Relaxed structures from a DFT study of Ge on Si's site at the Lomer edge dislocation in Si (Fd-3m)

They can include metastable forms and reference structures, such as a clean host or a free molecule. Learned potentials proposed many of the starting structures, and made any amorphous part.

The defect in the dipole's cell (GeSi559, charge -2), relaxed in r2SCAN:
560
Lattice="19.118 -19.3038 -1.9265 19.1181 19.3038 1.9234 0 0 15.3992" pbc="T T T"
Si 19.201 -17.25 -0.001
Si 21.219 -15.868 -0.003
Si 17.392 -15.841 -0.001
Si 15.896 -11.68 -0.001
Si 19.634 -11.74 -0.003
Si 23.477 -11.736 -0.004
Si 12.126 -11.556 -0.001
Si 25.456 -10.371 -0.004
Si 10.193 -10.293 -0.001
Si 14.052 -10.293 -0.001
Si 17.787 -10.32 -0.002
Si 21.559 -10.348 -0.005
Si 8.278 -6.471 0
Si 12.123 -6.47 -0.001
Si 15.837 -6.306 -0.001
Si 19.541 -6.197 -0.005
Si 23.4 -6.172 -0.006
Si 27.344 -6.045 0
Si 31.271 -6.041 0.003
Si 10.2 -5.238 0
Si 6.494 -5.023 0
Si 13.907 -5.02 0
Si 17.592 -4.813 -0.004
Si 21.403 -4.805 -0.005
Si 25.29 -4.742 -0.005
Si 33.332 -4.739 0
Si 29.307 -4.593 0.026
Si 9.013 -1.243 -0.001
Si 11.397 -1.239 0.001
Si 5.416 -0.766 0
Si 14.992 -0.764 -0.002
Si 1.543 -0.709 0.001
Si 18.849 -0.714 -0.002
Si 22.709 -0.679 -0.004
Si 35.905 -0.666 -0.002
Si 26.637 -0.539 0.003
Si 31.968 -0.534 0.003
Si 18.849 -18.594 1.923
Si 17.582 -14.485 1.924
Si 21.4 -14.497 1.922
Si 19.535 -13.108 1.922
Si 23.403 -13.138 1.921
Si 15.826 -12.994 1.923
Si 10.197 -9.011 1.924
Si 14.055 -9.008 1.923
Si 17.79 -8.983 1.923
Si 21.559 -8.957 1.92
Si 25.451 -8.937 1.922
Si 29.31 -8.927 1.923
Si 8.263 -7.747 1.925
Si 12.13 -7.746 1.924
Si 15.9 -7.62 1.923
Si 19.637 -7.564 1.92
Si 23.478 -7.571 1.92
Si 27.376 -7.487 1.924
Si 10.203 -3.991 1.925
Si 6.59 -3.72 1.925
Si 13.818 -3.716 1.925
Si 17.402 -3.457 1.92
Si 21.219 -3.436 1.919
Si 25.158 -3.344 1.918
Si 33.458 -3.34 1.924
Si 29.303 -3.111 1.928
Si 8.513 -2.477 1.924
Si 11.893 -2.476 1.926
Si 4.99 -2.099 1.925
Si 15.42 -2.097 1.923
Si 19.214 -2.055 1.923
Si 23.063 -2.027 1.921
Si 35.567 -2.02 1.923
Si 27.05 -1.895 1.921
Si 31.562 -1.894 1.922
Si 7.948 1.895 1.925
Si 12.453 1.897 1.926
Si 3.944 2.021 1.925
Si 16.441 2.029 1.927
Si 20.291 2.057 1.924
Si 24.083 2.102 1.926
Si 34.523 2.103 1.924
Si 27.616 2.477 1.92
Si 30.995 2.478 1.922
Si 10.204 3.11 1.925
Si 6.051 3.341 1.923
Si 14.347 3.345 1.929
Si 18.286 3.437 1.928
Si 22.101 3.461 1.927
Si 25.689 3.717 1.922
Si 32.919 3.721 1.922
Si 29.305 3.992 1.922
Si 8.261 7.482 1.923
Si 12.128 7.484 1.926
Si 16.029 7.572 1.927
Si 19.869 7.565 1.927
Si 23.607 7.621 1.923
Si 27.378 7.746 1.923
Si 10.197 8.926 1.925
Si 14.054 8.935 1.927
Si 17.947 8.958 1.927
Si 21.718 8.983 1.924
Si 25.452 9.008 1.923
Si 23.683 12.995 1.924
Si 16.106 13.138 1.926
Si 19.974 13.109 1.925
Si 18.109 14.498 1.925
Si 21.928 14.487 1.924
Si 19.2 -17.25 3.848
Si 21.219 -15.869 3.847
Si 17.39 -15.843 3.847
Si 15.896 -11.681 3.848
Si 19.634 -11.74 3.847
Si 23.476 -11.737 3.846
Si 12.127 -11.556 3.848
Si 25.455 -10.372 3.847
Si 10.193 -10.292 3.849
Si 14.052 -10.293 3.848
Si 17.787 -10.32 3.847
Si 21.559 -10.348 3.845
Si 8.278 -6.471 3.85
Si 12.123 -6.47 3.849
Si 15.837 -6.306 3.848
Si 19.542 -6.197 3.845
Si 23.4 -6.171 3.844
Si 27.348 -6.04 3.845
Si 31.268 -6.036 3.848
Si 10.2 -5.238 3.85
Si 6.494 -5.023 3.849
Si 13.907 -5.019 3.85
Si 17.592 -4.813 3.846
Si 21.404 -4.805 3.845
Si 25.291 -4.742 3.844
Si 33.331 -4.739 3.848
Si 9.013 -1.243 3.849
Si 14.993 -0.765 3.848
Si 18.851 -0.715 3.847
Si 22.713 -0.68 3.845
Si 35.902 -0.666 3.848
Si 26.65 -0.549 3.846
Si 31.956 -0.543 3.847
Si 7.553 0.544 3.849
Si 3.607 0.667 3.849
Si 20.654 0.716 3.849
Si 24.513 0.765 3.849
Si 34.094 0.767 3.847
Si 28.111 1.24 3.845
Si 30.495 1.244 3.847
Si 10.199 4.573 3.85
Si 6.177 4.74 3.848
Si 25.601 5.02 3.847
Si 33.014 5.023 3.847
Si 29.308 5.238 3.847
Si 8.24 6.037 3.849
Si 23.67 6.306 3.848
Si 27.385 6.47 3.848
Si 31.23 6.472 3.847
Si 21.721 10.32 3.849
Si 25.456 10.294 3.848
Si 23.612 11.681 3.848
Si 22.119 15.844 3.849
Si 18.291 15.869 3.85
Si 20.309 17.25 3.849
Si 29.308 -4.573 3.85
Si 11.397 -1.239 3.851
Si 5.415 -0.766 3.85
Si 1.542 -0.709 3.85
Si 12.856 0.551 3.851
Si 16.793 0.681 3.852
Si 14.216 4.742 3.853
Si 18.102 4.805 3.852
Si 21.914 4.815 3.852
Si 12.159 6.041 3.852
Si 16.106 6.172 3.853
Si 19.964 6.198 3.853
Si 17.949 10.349 3.852
Si 14.053 10.368 3.853
Si 16.031 11.736 3.852
Si 19.875 11.741 3.85
Si 12.131 11.818 3.853
Si 18.849 -18.594 5.773
Si 17.582 -14.485 5.771
Si 21.399 -14.498 5.772
Si 19.535 -13.108 5.771
Si 23.402 -13.139 5.771
Si 15.826 -12.995 5.773
Si 10.197 -9.011 5.774
Si 14.055 -9.008 5.773
Si 17.79 -8.983 5.772
Si 21.56 -8.957 5.769
Si 25.453 -8.935 5.77
Si 29.31 -8.926 5.772
Si 8.263 -7.747 5.775
Si 12.13 -7.746 5.774
Si 15.9 -7.62 5.773
Si 19.637 -7.564 5.77
Si 23.478 -7.571 5.769
Si 27.378 -7.483 5.771
Si 10.203 -3.991 5.775
Si 6.59 -3.72 5.774
Si 13.818 -3.716 5.775
Si 17.403 -3.457 5.77
Si 21.22 -3.436 5.769
Si 25.159 -3.344 5.768
Si 33.457 -3.34 5.773
Si 29.303 -3.11 5.771
Si 8.513 -2.477 5.774
Si 11.893 -2.476 5.776
Si 4.99 -2.099 5.775
Si 15.421 -2.097 5.773
Si 19.214 -2.055 5.773
Si 23.064 -2.027 5.77
Si 35.566 -2.02 5.772
Si 27.053 -1.896 5.771
Si 31.56 -1.894 5.772
Si 7.948 1.895 5.774
Si 12.453 1.897 5.775
Si 3.943 2.021 5.774
Si 16.442 2.028 5.776
Si 20.292 2.056 5.774
Si 24.086 2.099 5.773
Si 34.52 2.1 5.771
Si 27.615 2.476 5.77
Si 30.995 2.477 5.772
Si 10.204 3.11 5.775
Si 6.051 3.341 5.773
Si 14.347 3.344 5.779
Si 18.287 3.436 5.778
Si 22.104 3.458 5.776
Si 25.689 3.717 5.772
Si 32.919 3.72 5.772
Si 29.305 3.991 5.772
Si 8.261 7.482 5.774
Si 12.128 7.484 5.776
Si 16.03 7.571 5.778
Si 19.87 7.565 5.777
Si 23.607 7.621 5.773
Si 27.378 7.747 5.772
Si 10.197 8.926 5.775
Si 14.055 8.933 5.778
Si 17.948 8.958 5.777
Si 21.718 8.983 5.774
Si 25.452 9.008 5.773
Si 23.682 12.995 5.773
Si 16.105 13.138 5.776
Si 19.974 13.109 5.775
Si 18.109 14.498 5.775
Si 21.927 14.487 5.774
Si 19.201 -17.25 7.698
Si 21.219 -15.868 7.697
Si 17.392 -15.841 7.696
Si 15.896 -11.681 7.698
Si 19.633 -11.74 7.696
Si 23.476 -11.737 7.695
Si 12.126 -11.556 7.698
Si 25.455 -10.372 7.694
Si 10.193 -10.293 7.699
Si 14.052 -10.293 7.698
Si 17.787 -10.32 7.697
Si 21.559 -10.349 7.694
Si 8.278 -6.471 7.7
Si 12.123 -6.47 7.699
Si 15.837 -6.306 7.698
Si 19.542 -6.197 7.694
Si 23.4 -6.171 7.693
Si 27.347 -6.04 7.694
Si 31.268 -6.036 7.697
Si 10.2 -5.238 7.7
Si 6.494 -5.023 7.699
Si 13.907 -5.019 7.699
Si 17.592 -4.813 7.695
Si 21.404 -4.805 7.694
Si 25.291 -4.742 7.693
Si 33.331 -4.739 7.698
Si 29.308 -4.573 7.693
Si 9.013 -1.243 7.699
Si 11.397 -1.239 7.701
Si 5.415 -0.766 7.7
Si 14.993 -0.765 7.698
Si 1.542 -0.709 7.7
Si 18.851 -0.715 7.697
Si 22.712 -0.679 7.694
Si 35.902 -0.666 7.697
Si 26.65 -0.549 7.695
Si 31.956 -0.543 7.697
Si 7.553 0.544 7.699
Si 12.856 0.551 7.701
Si 3.607 0.667 7.699
Si 16.793 0.681 7.702
Si 20.654 0.715 7.699
Si 24.513 0.765 7.698
Si 34.094 0.767 7.696
Si 28.111 1.24 7.695
Si 30.495 1.244 7.697
Si 10.199 4.573 7.7
Si 6.177 4.739 7.698
Si 14.216 4.741 7.703
Si 18.103 4.804 7.702
Si 21.914 4.815 7.7
Si 25.601 5.02 7.697
Si 33.014 5.023 7.697
Si 29.308 5.238 7.696
Si 8.24 6.036 7.699
Si 12.159 6.04 7.702
Si 16.106 6.171 7.703
Si 19.964 6.198 7.702
Si 23.671 6.306 7.698
Si 27.385 6.47 7.697
Si 31.23 6.472 7.696
Si 17.949 10.349 7.702
Si 21.721 10.32 7.699
Si 25.456 10.294 7.698
Si 14.052 10.37 7.701
Si 16.031 11.736 7.701
Si 19.875 11.741 7.7
Si 23.612 11.681 7.698
Si 12.129 11.822 7.7
Si 22.119 15.844 7.699
Si 18.29 15.869 7.7
Si 20.309 17.25 7.698
Si 18.851 -18.593 9.623
Si 17.582 -14.485 9.622
Si 21.4 -14.497 9.622
Si 19.535 -13.108 9.621
Si 23.403 -13.138 9.62
Si 15.826 -12.994 9.623
Si 10.197 -9.011 9.624
Si 14.055 -9.008 9.623
Si 17.79 -8.983 9.622
Si 21.559 -8.958 9.619
Si 25.451 -8.938 9.618
Si 29.31 -8.927 9.621
Si 8.263 -7.747 9.624
Si 12.13 -7.746 9.624
Si 15.9 -7.62 9.623
Si 19.637 -7.564 9.619
Si 23.477 -7.571 9.618
Si 27.376 -7.487 9.617
Si 10.203 -3.991 9.624
Si 6.59 -3.72 9.624
Si 13.818 -3.716 9.624
Si 17.402 -3.457 9.62
Si 21.219 -3.436 9.618
Si 25.157 -3.344 9.617
Si 33.459 -3.34 9.623
Si 29.303 -3.111 9.614
Si 8.513 -2.477 9.624
Si 11.893 -2.476 9.626
Si 4.99 -2.099 9.625
Si 15.421 -2.097 9.623
Si 19.214 -2.055 9.623
Si 23.063 -2.027 9.62
Si 35.567 -2.02 9.622
Si 27.05 -1.895 9.621
Si 31.562 -1.894 9.622
Si 7.948 1.895 9.624
Si 12.453 1.897 9.625
Si 3.944 2.021 9.624
Si 16.442 2.028 9.626
Si 20.291 2.056 9.623
Si 24.083 2.102 9.62
Si 34.523 2.103 9.619
Si 27.615 2.477 9.62
Si 30.995 2.478 9.622
Si 10.204 3.11 9.625
Si 6.051 3.341 9.623
Si 14.347 3.345 9.629
Si 18.286 3.436 9.628
Si 22.101 3.461 9.625
Si 25.689 3.717 9.621
Si 32.919 3.721 9.622
Si 29.305 3.992 9.621
Si 8.261 7.482 9.623
Si 12.128 7.484 9.625
Si 16.03 7.571 9.627
Si 19.87 7.565 9.626
Si 23.607 7.621 9.623
Si 27.378 7.746 9.622
Si 10.197 8.926 9.624
Si 14.055 8.933 9.625
Si 17.948 8.958 9.627
Si 21.718 8.983 9.624
Si 25.452 9.008 9.623
Si 23.682 12.995 9.623
Si 16.105 13.138 9.626
Si 19.974 13.109 9.625
Si 18.109 14.498 9.624
Si 21.927 14.487 9.624
Si 19.201 -17.249 11.548
Si 21.219 -15.868 11.546
Si 17.391 -15.842 11.547
Si 15.896 -11.68 11.548
Si 19.634 -11.74 11.546
Si 23.477 -11.736 11.545
Si 12.127 -11.556 11.548
Si 25.456 -10.371 11.545
Si 10.193 -10.293 11.549
Si 14.052 -10.293 11.548
Si 17.787 -10.32 11.547
Si 21.559 -10.348 11.544
Si 8.278 -6.471 11.549
Si 12.123 -6.47 11.549
Si 15.837 -6.306 11.548
Si 19.541 -6.197 11.544
Si 23.4 -6.172 11.542
Si 27.345 -6.045 11.54
Si 31.271 -6.041 11.543
Si 10.2 -5.238 11.549
Si 6.494 -5.023 11.549
Si 13.907 -5.019 11.549
Si 17.592 -4.813 11.545
Si 21.403 -4.805 11.544
Si 25.29 -4.742 11.542
Si 33.332 -4.739 11.547
Si 29.308 -4.593 11.517
Si 9.013 -1.243 11.549
Si 5.416 -0.766 11.55
Si 14.992 -0.764 11.548
Si 1.543 -0.709 11.549
Si 18.849 -0.714 11.547
Si 22.709 -0.679 11.543
Si 35.905 -0.666 11.546
Si 26.637 -0.539 11.539
Si 31.968 -0.534 11.541
Si 7.553 0.544 11.549
Si 3.608 0.668 11.549
Si 20.652 0.716 11.549
Si 24.506 0.77 11.545
Si 34.1 0.772 11.543
Si 28.11 1.24 11.545
Si 30.496 1.244 11.547
Si 10.199 4.573 11.55
Si 6.177 4.74 11.548
Si 25.6 5.02 11.546
Si 33.015 5.023 11.547
Si 29.308 5.239 11.546
Si 8.239 6.037 11.548
Si 23.67 6.306 11.548
Si 27.384 6.47 11.547
Si 31.23 6.472 11.546
Si 21.721 10.32 11.549
Si 25.456 10.294 11.548
Si 14.053 10.368 11.549
Si 19.875 11.741 11.55
Si 23.612 11.681 11.548
Si 12.131 11.818 11.546
Si 22.119 15.844 11.549
Si 18.291 15.869 11.549
Si 20.309 17.25 11.548
Si 11.397 -1.24 11.551
Si 12.856 0.551 11.551
Si 16.792 0.681 11.552
Si 14.216 4.742 11.553
Si 18.102 4.805 11.552
Si 21.913 4.815 11.55
Si 12.159 6.041 11.551
Si 16.106 6.172 11.553
Si 19.964 6.198 11.552
Si 17.949 10.349 11.551
Si 16.031 11.736 11.551
Si 18.851 -18.593 13.473
Si 17.582 -14.485 13.472
Si 21.4 -14.497 13.472
Si 19.535 -13.108 13.471
Si 23.403 -13.138 13.47
Si 15.826 -12.994 13.473
Si 10.197 -9.011 13.474
Si 14.055 -9.008 13.473
Si 17.79 -8.983 13.472
Si 21.56 -8.957 13.469
Si 25.453 -8.934 13.47
Si 29.31 -8.927 13.472
Si 8.263 -7.747 13.474
Si 12.13 -7.746 13.474
Si 15.9 -7.62 13.473
Si 19.637 -7.564 13.469
Si 23.478 -7.571 13.469
Si 27.379 -7.483 13.47
Si 10.204 -3.991 13.474
Si 6.59 -3.721 13.474
Si 13.818 -3.717 13.474
Si 17.4 -3.458 13.47
Si 21.214 -3.436 13.468
Si 25.145 -3.345 13.467
Si 33.47 -3.341 13.473
Ge 29.302 -3.096 13.471
Si 8.514 -2.477 13.474
Si 11.893 -2.476 13.476
Si 4.991 -2.099 13.475
Si 15.419 -2.097 13.473
Si 19.211 -2.054 13.472
Si 23.055 -2.026 13.47
Si 35.574 -2.02 13.472
Si 27.01 -1.872 13.471
Si 31.601 -1.871 13.472
Si 7.948 1.895 13.474
Si 12.453 1.897 13.475
Si 3.944 2.021 13.474
Si 16.441 2.029 13.476
Si 20.291 2.057 13.473
Si 24.084 2.101 13.473
Si 34.522 2.103 13.471
Si 27.615 2.477 13.47
Si 30.995 2.478 13.472
Si 10.204 3.11 13.475
Si 6.051 3.341 13.473
Si 14.347 3.345 13.478
Si 18.286 3.437 13.478
Si 22.102 3.46 13.476
Si 25.689 3.717 13.471
Si 32.919 3.721 13.472
Si 29.304 3.992 13.471
Si 8.261 7.482 13.473
Si 12.128 7.484 13.475
Si 16.029 7.572 13.477
Si 19.869 7.565 13.476
Si 23.607 7.621 13.473
Si 27.378 7.746 13.472
Si 10.197 8.926 13.474
Si 14.054 8.935 13.476
Si 17.947 8.958 13.477
Si 21.718 8.983 13.474
Si 25.452 9.008 13.473
Si 23.683 12.995 13.473
Si 16.106 13.138 13.475
Si 19.974 13.109 13.475
Si 18.109 14.498 13.474
Si 21.928 14.487 13.474
Si 7.553 0.544 15.399
Si 12.855 0.551 15.4
Si 3.608 0.668 15.399
Si 16.792 0.681 15.402
Si 20.652 0.716 15.399
Si 24.506 0.771 15.401
Si 34.1 0.772 15.399
Si 28.11 1.24 15.395
Si 30.496 1.244 15.397
Si 10.199 4.573 15.399
Si 6.177 4.74 15.398
Si 14.216 4.742 15.402
Si 18.102 4.805 15.402
Si 21.913 4.815 15.4
Si 25.6 5.02 15.396
Si 33.015 5.023 15.397
Si 29.308 5.239 15.396
Si 8.239 6.037 15.398
Si 12.159 6.041 15.401
Si 16.106 6.172 15.403
Si 19.964 6.198 15.402
Si 23.67 6.306 15.398
Si 27.384 6.47 15.397
Si 31.23 6.472 15.396
Si 17.948 10.349 15.402
Si 21.721 10.32 15.399
Si 25.456 10.294 15.398
Si 14.051 10.371 15.401
Si 16.031 11.736 15.401
Si 19.874 11.741 15.4
Si 23.612 11.681 15.398
Si 12.127 11.822 15.399
Si 22.121 15.843 15.399
Si 18.295 15.868 15.399
Si 20.312 17.251 15.398
